Cu3AuF8 (C2/m)

This crystal was modelled from AuF2 (Cmce; itself a constructed crystal) by replacing 75% of the Au by Cu in an ordered pattern.

How was it computed?
The DFT code relaxed the cell in r2SCAN+D3(BJ), with the DFT code's soft PAW datasets, plane waves to 500 eV, Gaussian smearing of 0.1 eV. A copy was also relaxed with the hybrid HSE06+D3(BJ) and rVV10.

Computing times, on virtual CPUs of a shared AMD EPYC server
Method | k-points | One run
r2SCAN+D3(BJ) | 6×6×6 | 3.1 min on 1 CPU
rVV10 | 6×6×6 | 1.8 min on 1 CPU
r2SCAN+rVV10 | 6×6×6 | 45 s on 2 CPUs
HSE06+D3(BJ) | 6×6×6 | 72 s on 12 CPUs
One run is the wall time to compute the 12-atom cell from scratch, at fixed geometry with those k-points, plus any analysis of its bands, orbitals and charges, which differs between methods.

HSE06+D3(BJ): In tests on layered crystals, this functional made a layer's own lattice about 1% too small, and put the layers about 3% too close. Bulk Cu3AuF8 was computed with parallel spins. At its relaxed geometry under rVV10, the lower of two antiparallel starts ends about 25 meV per magnetic atom lower, so the moment, gap and stability given are not the ground state's.

Where are the atoms?
The crystal is monoclinic (C2/m). Its primitive cell in POSCAR format:
Cu3AuF8
1.0
-0.1055 5.8238 0
0 0 5.3097
4.8606 -2.9972 -2.6548
F Cu Au
8 3 1
Direct
0.4991 0.6242 0.7569
0.0027 0.1257 0.7284
0.9973 0.8743 0.2716
0.5009 0.3758 0.2431
0.9973 0.3974 0.2716
0.5009 0.8673 0.2431
0.4991 0.1327 0.7569
0.0027 0.6026 0.7284
0.249 0.764 0.528
0.751 0.236 0.472
0.5 0.5 0
0 0 0

What does the calculation predict?
Method | Band gap (eV) | Formation energy (eV/atom) | Spin moment per atom (μB) | Volume per atom (Å³)
r2SCAN+D3(BJ) | 0.95 | −1.545 | 0.17 | 12.39
HSE06+D3(BJ) | 2.77 | −1.463 | 0.17 | 12.75
rVV10 | 0.20 | −1.440 | 0.17 | 13.02

In r2SCAN+D3(BJ) the valence edge is mainly Au d and F p; the conduction edge is mainly Cu d.

What is known of its stability?
At 0 K, r2SCAN+D3(BJ) finds no imaginary vibration at the zone centre, though rVV10 finds it unstable against strain. Its r2SCAN+D3(BJ) energy of mixing from AuF2 and CuF2 in the Cmce structure is +7 meV/atom.